Relaxed surfaces of La2Hf2O7 (Fd-3m)

Miller indices refer to the conventional cell with roughly a = 10.7 Å. A slab's termination, or an adsorbate's site, needn't be the most stable one. Unless it was free, the lattice is the bulk crystal's, which may come from another functional.

A (331) slab (20 Hf, 20 La and 70 O atoms), relaxed in r2SCAN with the first 43 atoms held:
110
Lattice="7.6184 0 0 3.8092 16.6039 0 0 0 28.4442" pbc="T T F"
Hf 3.809 5.243 11.948
Hf 7.618 5.243 11.948
Hf 5.714 13.545 11.948
La 9.523 13.545 11.948
O 1.905 4.405 12.146
O 4.152 12.313 12.591
O 7.275 12.313 12.591
O 5.714 1.783 12.763
O 1.905 1.311 12.875
La 0 0 13.184
La 3.809 0 13.184
O 3.466 6.912 13.159
O 7.962 6.912 13.159
Hf 1.905 8.302 13.184
La 5.714 8.302 13.184
O 3.466 9.692 13.209
O 7.962 9.692 13.209
O 9.523 15.293 13.493
O 5.714 14.821 13.604
O 4.152 4.291 13.777
O 7.275 4.291 13.777
O 9.523 12.199 14.222
La 1.905 3.059 14.42
Hf 5.714 3.059 14.42
Hf 3.809 11.361 14.42
Hf 7.618 11.361 14.42
O 5.714 10.522 14.617
O 4.152 1.827 15.063
O 7.275 1.827 15.063
O 1.905 7.901 15.235
O 5.714 7.428 15.347
O 4.152 13.03 15.63
O 7.275 13.03 15.63
La 3.809 6.117 15.656
La 7.618 6.117 15.656
Hf 5.714 14.419 15.656
La 9.523 14.419 15.656
O 4.152 15.809 15.681
O 7.275 15.809 15.681
O 1.905 4.806 15.965
O 5.714 4.334 16.076
O 3.466 10.408 16.248
O 7.962 10.408 16.248
O 1.905 6.101 7.908
O 5.714 5.796 7.989
La 3.762 4.638 8.367
La 7.666 4.638 8.367
O 5.714 2.82 8.627
O 1.905 3.19 8.616
O 5.714 15.89 8.95
O 3.6 8.746 9.041
O 7.827 8.746 9.041
O 9.523 15.31 9.156
Hf 1.905 7.59 9.363
La 5.714 7.567 9.424
Hf 3.817 15.781 9.615
Hf 7.61 15.781 9.615
O 3.418 6.201 10.179
O 8.01 6.201 10.179
O 5.714 12.31 10.369
O 4.057 0.834 10.529
O 7.371 0.834 10.529
Hf 5.714 2.328 10.488
O 9.523 11.882 10.495
La 1.905 2.413 10.657
La 3.78 10.507 10.682
La 7.648 10.507 10.682
O 4.144 3.57 10.769
O 7.283 3.57 10.769
O 5.714 9.237 11.128
O 9.523 8.698 11.185
O 4.053 14.832 11.285
O 7.374 14.832 11.285
O 5.714 6.035 11.795
O 1.905 1.804 16.714
La 5.714 9.374 16.747
Hf 9.523 9.253 16.787
Hf 3.782 0.881 16.93
Hf 7.646 0.881 16.93
O 5.714 0.075 17.164
O 3.486 7.966 17.525
O 7.941 7.966 17.525
O 5.714 13.896 17.747
Hf 5.714 3.902 17.95
O 9.523 13.65 17.936
O 4.159 2.612 18.056
O 7.269 2.612 18.056
La 1.905 3.811 18.175
O 4.199 5.281 18.262
O 7.229 5.281 18.262
La 3.805 12.306 18.541
La 7.623 12.306 18.541
O 9.523 10.422 18.555
O 5.714 10.76 18.617
O 4.272 16.516 18.641
O 7.155 16.516 18.641
Hf 3.71 7.039 19.226
Hf 7.718 7.039 19.226
Hf 5.714 15.146 19.241
La 9.523 15.472 19.283
O 1.905 6.06 19.463
O 5.714 7.537 19.495
O 4.007 14.201 19.91
O 7.42 14.201 19.91
Hf 9.523 9.986 20.461
O 3.355 8.447 20.595
O 8.073 8.447 20.595
O 3.607 11.096 20.635
O 7.821 11.096 20.635
La 5.714 9.753 20.654

A (211) slab (20 Hf, 20 La and 70 O atoms), relaxed in r2SCAN with the first 38 atoms held:
110
Lattice="7.6184 0 0 0 18.6612 0 0 0 26.6362" pbc="T T F"
O 1.905 11.383 11.515
O 1.905 16.048 11.515
O 4.152 3.607 12.02
O 7.275 3.607 12.02
O 4.152 17.603 12.02
O 7.275 17.603 12.02
La 0 6.22 12.218
La 3.809 6.22 12.218
Hf 0 15.551 12.218
Hf 3.809 15.551 12.218
O 0.343 8.833 12.417
O 3.466 8.833 12.417
O 0.343 13.499 12.417
O 3.466 13.499 12.417
O 5.714 1.058 12.922
O 5.714 15.054 12.922
O 1.905 0.778 13.318
La 1.905 3.11 13.318
Hf 5.714 3.11 13.318
O 1.905 5.443 13.318
Hf 1.905 12.441 13.318
La 5.714 12.441 13.318
O 5.714 5.163 13.714
O 5.714 9.828 13.714
O 0.343 11.383 14.22
O 3.466 11.383 14.22
O 0.343 16.048 14.22
O 3.466 16.048 14.22
La 0 0 14.418
La 3.809 0 14.418
Hf 0 9.331 14.418
Hf 3.809 9.331 14.418
O 4.152 2.613 14.616
O 7.275 2.613 14.616
O 4.152 7.278 14.616
O 7.275 7.278 14.616
O 1.905 8.833 15.121
O 1.905 13.499 15.121
O 3.602 6.333 7.756
La 7.32 0.26 7.925
O 0.728 7.196 7.893
O 6.183 16.628 7.851
O 0.112 2.318 7.958
Hf 7.606 8.888 7.994
O 5.913 8.498 8.592
O 5.775 13.225 8.617
O 2.192 3.829 8.832
La 5.575 5.927 8.83
O 1.526 17.791 8.789
Hf 2.134 5.872 8.949
O 1.926 13.321 8.99
Hf 5.785 15.14 8.988
La 1.906 15.638 9.149
O 5.632 3.543 9.394
O 0.522 9.896 9.562
Hf 0.168 3.185 9.78
O 0.195 5.231 9.807
O 3.584 9.985 9.953
La 3.767 12.276 10
Hf 3.746 3.173 10.075
La 0.115 12.434 10.111
O 4.152 15.273 10.103
O 7.181 0.931 10.151
O 4.192 1.096 10.239
O 3.706 5.317 10.158
O 7.348 15.036 10.17
O 1.959 7.291 10.611
O 1.847 2.416 10.902
La 1.933 0.122 10.982
O 5.732 6.999 11.085
Hf 2.008 9.266 11.062
La 5.619 9.264 11.051
O 5.775 11.652 11.136
Hf 5.669 0.135 11.26
Hf 5.669 6.086 15.376
O 5.775 13.23 15.5
Hf 2.008 15.616 15.574
La 5.619 15.618 15.585
O 5.732 17.883 15.551
O 1.847 3.804 15.734
La 1.933 6.098 15.654
O 1.959 17.591 16.026
O 4.192 5.124 16.398
O 3.706 0.904 16.478
O 7.181 5.29 16.485
O 4.152 9.609 16.533
O 7.348 9.846 16.466
La 0.115 12.447 16.526
Hf 3.746 3.048 16.561
La 3.767 12.605 16.636
O 3.584 14.897 16.683
O 0.195 0.989 16.829
Hf 0.168 3.035 16.856
O 0.522 14.985 17.074
O 5.632 2.677 17.242
La 1.906 9.243 17.487
Hf 5.785 9.742 17.648
O 1.926 11.561 17.646
Hf 2.134 0.348 17.688
La 5.575 0.293 17.807
O 2.192 2.392 17.805
O 1.526 7.091 17.847
O 5.775 11.657 18.019
O 5.913 16.384 18.045
Hf 7.606 15.994 18.643
O 0.112 3.902 18.678
La 7.32 5.961 18.712
O 0.728 17.685 18.744
O 6.183 8.254 18.785
O 3.602 18.549 18.881

A (331) slab (20 Hf, 20 La and 70 O atoms), relaxed in r2SCAN with the first 42 atoms held:
110
Lattice="7.6184 0 0 3.8092 16.6039 0 0 0 27.8262" pbc="T T F"
O 5.714 6.082 11.75
Hf 3.809 5.243 11.948
Hf 7.618 5.243 11.948
Hf 5.714 13.545 11.948
La 9.523 13.545 11.948
O 1.905 4.405 12.146
O 4.152 12.313 12.591
O 7.275 12.313 12.591
O 5.714 1.783 12.763
O 1.905 1.311 12.875
La 0 0 13.184
La 3.809 0 13.184
O 3.466 6.912 13.159
O 7.962 6.912 13.159
Hf 1.905 8.302 13.184
La 5.714 8.302 13.184
O 3.466 9.692 13.209
O 7.962 9.692 13.209
O 9.523 15.293 13.493
O 5.714 14.821 13.604
O 4.152 4.291 13.777
O 7.275 4.291 13.777
O 9.523 12.199 14.222
La 1.905 3.059 14.42
Hf 5.714 3.059 14.42
Hf 3.809 11.361 14.42
Hf 7.618 11.361 14.42
O 5.714 10.522 14.617
O 4.152 1.827 15.063
O 7.275 1.827 15.063
O 1.905 7.901 15.235
O 5.714 7.428 15.347
O 4.152 13.03 15.63
O 7.275 13.03 15.63
La 3.809 6.117 15.656
La 7.618 6.117 15.656
Hf 5.714 14.419 15.656
La 9.523 14.419 15.656
O 4.152 15.809 15.681
O 7.275 15.809 15.681
O 1.905 4.806 15.965
O 5.714 4.334 16.076
O 1.905 5.979 7.904
O 5.714 5.695 7.998
O 4.014 11.624 8.24
O 7.414 11.624 8.24
La 9.523 12.884 8.184
O 4.229 14.278 8.234
O 7.198 14.278 8.234
La 3.783 4.488 8.398
La 7.645 4.488 8.398
Hf 5.714 12.732 8.357
O 5.714 2.765 8.633
O 1.905 3.105 8.574
O 3.595 8.575 8.985
O 7.833 8.575 8.985
Hf 1.905 7.423 9.32
La 5.714 7.421 9.432
O 5.714 16.494 9.458
O 9.523 14.964 9.618
Hf 3.882 15.665 9.626
Hf 7.545 15.665 9.626
O 3.411 6.146 10.186
O 8.016 6.146 10.186
O 9.523 11.971 10.278
O 5.714 12.408 10.278
La 3.753 10.371 10.39
La 7.674 10.371 10.39
Hf 5.714 2.239 10.519
O 4.184 0.78 10.647
O 7.243 0.78 10.647
La 1.905 2.162 10.553
O 4.151 3.561 10.797
O 7.277 3.561 10.797
O 5.714 9.243 11.078
O 9.523 8.695 11.156
O 4.118 14.784 11.379
O 7.309 14.784 11.379
O 3.481 10.361 16.269
O 7.946 10.361 16.269
La 5.714 9.397 16.741
O 1.905 1.767 16.761
Hf 3.811 0.803 16.892
Hf 7.616 0.803 16.892
Hf 9.523 9.324 16.929
O 5.714 0.057 17.174
O 3.562 7.957 17.666
O 7.865 7.957 17.666
O 5.714 13.923 17.685
Hf 5.714 3.856 17.94
O 9.523 13.68 17.854
O 4.178 2.618 18.031
O 7.249 2.618 18.031
La 1.905 3.575 18.071
La 3.802 12.24 18.195
La 7.626 12.24 18.195
O 4.102 5.256 18.411
O 7.326 5.256 18.411
O 5.714 10.959 18.385
O 9.523 10.634 18.486
O 4.275 16.478 18.641
O 7.152 16.478 18.641
Hf 5.714 15.063 19.239
Hf 3.811 6.964 19.275
Hf 7.617 6.964 19.275
La 9.523 15.357 19.309
O 3.997 14.073 19.848
O 7.431 14.073 19.848
O 5.714 7.312 19.879
O 1.905 6.788 19.967

A (110) slab (12 Hf, 12 La and 42 O atoms), relaxed in r2SCAN with the first 22 atoms held:
66
Lattice="7.6184 0 0 0 10.7741 0 0 0 25.5063" pbc="T T F"
O 4.152 1.347 11.629
O 7.275 1.347 11.629
O 0.343 9.427 11.629
O 3.466 9.427 11.629
La 1.905 2.694 11.972
Hf 5.714 2.694 11.972
Hf 1.905 8.081 11.972
La 5.714 8.081 11.972
O 4.152 4.04 12.316
O 7.275 4.04 12.316
O 0.343 6.734 12.316
O 3.466 6.734 12.316
La 0 0 13.877
La 3.809 0 13.877
O 1.905 1.347 13.877
O 5.714 1.832 13.877
O 1.905 4.526 13.877
Hf 0 5.387 13.877
Hf 3.809 5.387 13.877
O 5.714 6.248 13.877
O 1.905 8.942 13.877
O 5.714 9.427 13.877
O 3.996 3.854 7.908
O 7.432 3.854 7.908
O 0.186 6.92 7.908
O 3.623 6.92 7.908
La 1.905 2.512 8.197
La 5.714 8.262 8.197
Hf 5.714 2.804 8.313
Hf 1.905 7.97 8.313
O 4.288 1.329 8.57
O 7.14 1.329 8.57
O 0.478 9.445 8.57
O 3.331 9.445 8.57
La 0 5.387 9.703
La 3.809 5.387 9.703
Hf 0 0 9.974
Hf 3.809 0 9.974
O 1.905 0.93 10.049
O 1.905 3.931 9.988
O 5.714 6.843 9.988
O 5.714 9.844 10.049
O 5.714 3.633 10.087
O 1.905 7.141 10.087
O 4.145 4.039 15.467
O 7.283 4.039 15.467
O 0.335 6.735 15.467
O 3.474 6.735 15.467
La 1.905 2.87 15.702
La 5.714 7.904 15.702
Hf 5.714 2.803 15.877
Hf 1.905 7.971 15.877
O 4.051 1.392 16.265
O 7.376 1.392 16.265
O 0.242 9.382 16.265
O 3.567 9.382 16.265
Hf 0 0 17.569
Hf 3.809 0 17.569
O 1.905 4.055 17.629
La 0 5.387 17.578
La 3.809 5.387 17.578
O 5.714 6.719 17.629
O 5.714 3.725 17.661
O 1.905 7.049 17.661
O 1.905 0.245 18.209
O 5.714 10.529 18.209

A (111) slab (8 Hf, 8 La and 28 O atoms), relaxed in r2SCAN with the first 18 atoms held:
44
Lattice="7.6184 0 0 -3.8092 6.5977 0 0 0 26.5257" pbc="T T F"
O 0.343 2.397 11.491
O 3.466 2.397 11.491
O 1.905 5.102 11.491
Hf 1.905 1.1 11.988
La 5.714 1.1 11.988
Hf 0 4.398 11.988
Hf 3.809 4.398 11.988
O -1.905 3.695 12.485
O -3.466 6.4 12.485
O -0.343 6.4 12.485
O 1.905 1.496 14.04
O 0.343 4.2 14.04
O 3.466 4.2 14.04
O 5.714 1.1 14.321
La 0 0 15.098
La 3.809 0 15.098
La -1.905 3.299 15.098
Hf 1.905 3.299 15.098
O -1.905 3.542 8.042
O -3.599 6.476 8.042
O -0.21 6.476 8.042
O 1.905 3.299 8.268
La -0.005 2.196 8.834
La 3.815 2.196 8.834
Hf -1.905 5.498 8.764
La 1.905 5.504 8.834
O 5.714 1.1 9.819
O 1.905 0.61 10.088
O -0.424 4.643 10.088
O 4.233 4.643 10.088
O -1.905 5.498 16.245
O 0.316 2.381 16.255
O 3.494 2.381 16.255
O 1.905 5.134 16.255
O 4.211 0.232 18.146
O 7.216 0.232 18.146
O 5.714 2.835 18.146
Hf 0.067 2.238 18.187
Hf 3.742 2.238 18.187
Hf 1.905 5.421 18.187
La -1.905 5.498 18.494
O 1.905 1.541 18.788
O 0.383 4.178 18.788
O 3.427 4.178 18.788

A (111) slab (32 Hf, 32 La and 112 O atoms), relaxed in r2SCAN with the first 76 atoms held:
176
Lattice="15.2368 0 0 -7.6184 13.1955 0 0 0 28.0808" pbc="T T F"
Hf 1.905 1.1 11.988
La 5.714 1.1 11.988
Hf 9.523 1.1 11.988
La 13.332 1.1 11.988
Hf 0 4.398 11.988
Hf 3.809 4.398 11.988
Hf 7.618 4.398 11.988
Hf 11.428 4.398 11.988
Hf -1.905 7.697 11.988
La 1.905 7.697 11.988
Hf 5.714 7.697 11.988
La 9.523 7.697 11.988
Hf -3.809 10.996 11.988
Hf 0 10.996 11.988
Hf 3.809 10.996 11.988
Hf 7.618 10.996 11.988
O -1.905 3.695 12.485
O 5.714 3.695 12.485
O -3.466 6.4 12.485
O -0.343 6.4 12.485
O 4.152 6.4 12.485
O 7.275 6.4 12.485
O -5.714 10.293 12.485
O 1.905 10.293 12.485
O -7.275 12.997 12.485
O -4.152 12.997 12.485
O 0.343 12.997 12.485
O 3.466 12.997 12.485
O 1.905 1.496 14.04
O 9.523 1.496 14.04
O 0.343 4.2 14.04
O 3.466 4.2 14.04
O 7.962 4.2 14.04
O 11.084 4.2 14.04
O -1.905 8.094 14.04
O 5.714 8.094 14.04
O -3.466 10.798 14.04
O -0.343 10.798 14.04
O 4.152 10.798 14.04
O 7.275 10.798 14.04
O 5.714 1.1 14.321
O 13.332 1.1 14.321
O 1.905 7.697 14.321
O 9.523 7.697 14.321
La 0 0 15.098
La 3.809 0 15.098
La 7.618 0 15.098
La 11.428 0 15.098
La -1.905 3.299 15.098
Hf 1.905 3.299 15.098
La 5.714 3.299 15.098
Hf 9.523 3.299 15.098
La -3.809 6.598 15.098
La 0 6.598 15.098
La 3.809 6.598 15.098
La 7.618 6.598 15.098
La -5.714 9.897 15.098
Hf -1.905 9.897 15.098
La 1.905 9.897 15.098
Hf 5.714 9.897 15.098
O -1.905 5.498 15.876
O 5.714 5.498 15.876
O -5.714 12.096 15.876
O 1.905 12.096 15.876
O 0.343 2.397 16.156
O 3.466 2.397 16.156
O 7.962 2.397 16.156
O 11.084 2.397 16.156
O 1.905 5.102 16.156
O 9.523 5.102 16.156
O -3.466 8.995 16.156
O -0.343 8.995 16.156
O 4.152 8.995 16.156
O 7.275 8.995 16.156
O -1.905 11.699 16.156
O 5.714 11.699 16.156
O 5.714 3.537 7.962
O -3.557 6.473 7.979
O -0.252 6.473 7.979
O 4.015 6.479 7.962
O 7.412 6.479 7.962
O -5.695 10.177 7.979
O 1.886 10.177 7.979
O -4.043 13.039 7.979
O 0.234 13.039 7.979
O 1.877 3.283 8.15
O 9.551 3.283 8.15
O 5.714 9.929 8.15
O -1.905 9.897 8.189
La 3.873 2.281 8.82
La 7.555 2.281 8.82
La 2.007 5.512 8.82
Hf 5.714 5.498 8.75
La 9.421 5.512 8.82
La 3.848 8.701 8.82
La 7.579 8.701 8.82
La -3.818 8.792 8.801
La 0.009 8.792 8.801
La -1.905 12.106 8.801
Hf -1.905 5.792 8.878
Hf -5.459 11.949 8.878
Hf 1.65 11.949 8.878
La 0.177 2.301 9.169
La 11.251 2.301 9.169
La 5.714 11.892 9.169
O 13.332 1.1 9.445
O 5.714 1.107 9.71
O 1.911 7.693 9.71
O 9.516 7.693 9.71
O 1.711 0.644 9.906
O 9.716 0.644 9.906
O -0.491 4.459 9.906
O 11.919 4.459 9.906
O 3.511 11.391 9.906
O 7.916 11.391 9.906
O 4.182 4.613 9.965
O 7.246 4.613 9.965
O 5.714 7.267 9.965
O -1.905 7.368 9.964
O -4.094 11.161 9.964
O 0.285 11.161 9.964
O 0.318 2.383 11.549
O 3.407 2.398 11.461
O 8.021 2.398 11.461
O 11.109 2.383 11.549
O 1.875 5.05 11.461
O 9.552 5.05 11.461
O -3.461 8.998 11.516
O -0.348 8.998 11.516
O 4.182 9.046 11.461
O 7.245 9.046 11.461
O -1.905 11.694 11.516
O 5.714 11.728 11.549
O 3.948 0.068 17.509
O 7.48 0.068 17.509
O 5.714 3.162 17.487
O 0.128 6.684 17.509
O 3.691 6.666 17.487
O 7.737 6.666 17.487
O 11.3 6.684 17.509
O 1.894 9.743 17.509
O 9.534 9.743 17.509
O 11.823 0.228 17.941
O 14.841 0.228 17.941
O 13.332 2.842 17.941
Hf 3.943 2.17 18.132
Hf 7.485 2.17 18.132
Hf 0.142 2.281 18.112
Hf 11.285 2.281 18.112
Hf 1.946 5.628 18.132
Hf 9.482 5.628 18.132
Hf -3.899 8.745 18.121
Hf 0.089 8.745 18.121
Hf 3.717 8.696 18.132
Hf 7.711 8.696 18.132
Hf 5.714 11.931 18.112
Hf -1.905 12.199 18.121
La 5.714 5.498 18.211
La -1.905 5.6 18.251
La -5.626 12.045 18.251
La 1.816 12.045 18.251
O 3.42 4.174 18.644
O 8.008 4.174 18.644
O 5.714 8.147 18.644
O 1.982 1.572 18.659
O 9.446 1.572 18.659
O 0.447 4.229 18.659
O 10.98 4.229 18.659
O -1.905 8.136 18.653
O 4.18 10.694 18.659
O 7.248 10.694 18.659
O -3.429 10.777 18.653
O -0.38 10.777 18.653
O 5.714 1.128 19.009
O 1.929 7.683 19.009
O 9.498 7.683 19.009
